Relaxed crystal structures

LiLuO2 (I41/amd), relaxed in PBE0:
{"group": "I4_1/amd", "origin": 1, "cell": {"a": 4.35, "c": 10.149}, "sites": [["Lu", "4a", 0, 0, 0], ["Li", "4b", 0, 0, 0.5], ["O", "8e", 0, 0, 0.2225]]}

LiGaO2 (R-3m), relaxed in PBE0:
{"group": "R-3m", "cell": {"a": 2.906, "c": 14.418}, "sites": [["Li", "3a", 0, 0, 0], ["Ga", "3b", 0, 0, 0.5], ["O", "6c", 0, 0, 0.2412]]}

Li2ZnHfO4 (I-4m2), relaxed in PBE0:
{"group": "I-4m2", "cell": {"a": 4.177, "c": 9.115}, "sites": [["Hf", "2a", 0, 0, 0], ["Li", "2b", 0, 0, 0.5], ["Zn", "2c", 0, 0.5, 0.25], ["Li", "2d", 0, 0.5, 0.75], ["O", "4e", 0, 0, 0.2269], ["O", "4f", 0, 0.5, 0.4946]]}

LiLu2O3(OH) (R3m), relaxed in PBE0:
{"group": "R3m", "cell": {"a": 3.579, "c": 24.606}, "sites": [["Lu", "3a", 0, 0, 0.7083], ["Lu", "3a", 0, 0, 0.499], ["Li", "3a", 0, 0, 0.924], ["H", "3a", 0, 0, 0.2748], ["O", "3a", 0, 0, -0.002], ["O", "3a", 0, 0, 0.4125], ["O", "3a", 0, 0, 0.8233], ["O", "3a", 0, 0, 0.2354]]}

LiLuO2 (R-3m), relaxed in PBE0:
{"group": "R-3m", "cell": {"a": 3.275, "c": 14.974}, "sites": [["Li", "3a", 0, 0, 0], ["Lu", "3b", 0, 0, 0.5], ["O", "6c", 0, 0, 0.2448]]}

LiHfON (I41md), relaxed in PBE0:
{"group": "I4_1md", "cell": {"a": 4.217, "c": 9.891}, "sites": [["Hf", "4a", 0, 0, 0], ["Li", "4a", 0, 0, 0.4678], ["N", "4a", 0, 0, 0.2099], ["O", "4a", 0, 0, 0.766]]}

LiLu2O3(OH) (Pm), relaxed in PBE0:
{"group": "Pm", "cell": {"a": 5.921, "b": 3.352, "c": 4.734, "beta": 113.97}, "sites": [["Lu", "1a", 0.178, 0, 0.329], ["Lu", "1b", 0.7899, 0.5, 0.6717], ["Li", "1a", 0.3942, 0, 0.8998], ["H", "1a", 0.6971, 0, 0.2299], ["O", "1a", 0.0551, 0, 0.8105], ["O", "1b", 0.915, 0.5, 0.2001], ["O", "1a", 0.5783, 0, 0.3226], ["O", "1b", 0.412, 0.5, 0.6521]]}

LiInO2 (I41/amd), relaxed in PBE0:
{"group": "I4_1/amd", "origin": 1, "cell": {"a": 4.303, "c": 9.431}, "sites": [["In", "4a", 0, 0, 0], ["Li", "4b", 0, 0, 0.5], ["O", "8e", 0, 0, 0.2311]]}

LiLuO2 (P2/m), relaxed in PBE0:
{"group": "P2/m", "cell": {"a": 5.856, "b": 3.26, "c": 5.278, "beta": 91.06}, "sites": [["Lu", "1a", 0, 0, 0], ["Lu", "1e", 0.5, 0.5, 0], ["Li", "2m", 0.7262, 0, 0.4461], ["O", "2m", 0.339, 0, 0.2149], ["O", "2n", 0.829, 0.5, 0.2204]]}

LiLuO2 (P3m1), relaxed in PBE0:
{"group": "P3m1", "cell": {"a": 3.319, "c": 5.241}, "sites": [["Lu", "1a", 0, 0, 0], ["O", "1b", "1/3", "2/3", 0.2423], ["O", "1c", "2/3", "1/3", 0.8041], ["Li", "1c", "2/3", "1/3", 0.4512]]}

LiLuO2 (Pmmn), relaxed in PBE0:
{"group": "Pmmn", "origin": 2, "cell": {"a": 3.286, "b": 4.217, "c": 6.85}, "sites": [["Lu", "2a", 0.25, 0.25, 0.6541], ["Li", "2a", 0.25, 0.25, 0.065], ["O", "2b", 0.25, 0.75, 0.1291], ["O", "2b", 0.25, 0.75, 0.5764]]}
